Relaxed surfaces of ZrNBr (Pmmn)

Miller indices refer to the conventional cell with roughly a = 3.6 Å, b = 4.1 Å, c = 8.7 Å. A slab's termination, or an adsorbate's site, needn't be the most stable one. Unless it was free, the lattice is the bulk crystal's, which may come from another functional.

A (001) slab (4 Br, 4 N and 4 Zr atoms), relaxed in r2SCAN+rVV10:
12
Lattice="3.5801 0 0 0 4.0638 0 0 0 29.4285" pbc="T T F"
Br 2.685 1.016 7.323
Zr 0.895 1.016 9.417
N 0.895 3.048 10.043
N 2.685 1.016 10.594
Zr 2.685 3.048 11.22
Br 0.895 3.048 13.313
Br 2.685 1.016 16.116
Zr 0.895 1.016 18.209
N 0.895 3.048 18.834
N 2.685 1.016 19.386
Zr 2.685 3.048 20.012
Br 0.895 3.048 22.105

A (001) slab (6 Br, 6 N and 6 Zr atoms), relaxed in r2SCAN+rVV10 with the first 6 atoms held:
18
Lattice="3.5801 0 0 0 4.0638 0 0 0 37.9515" pbc="T T F"
Br 2.685 1.016 16.023
Zr 0.895 1.016 18.093
N 0.895 3.048 18.702
N 2.685 1.016 19.249
Zr 2.685 3.048 19.859
Br 0.895 3.048 21.928
Br 2.685 1.016 7.252
Zr 0.895 1.016 9.345
N 0.895 3.048 9.971
N 2.685 1.016 10.523
Zr 2.685 3.048 11.148
Br 0.895 3.048 13.239
Br 2.685 1.016 24.713
Zr 0.895 1.016 26.803
N 0.895 3.048 27.429
N 2.685 1.016 27.981
Zr 2.685 3.048 28.607
Br 0.895 3.048 30.7
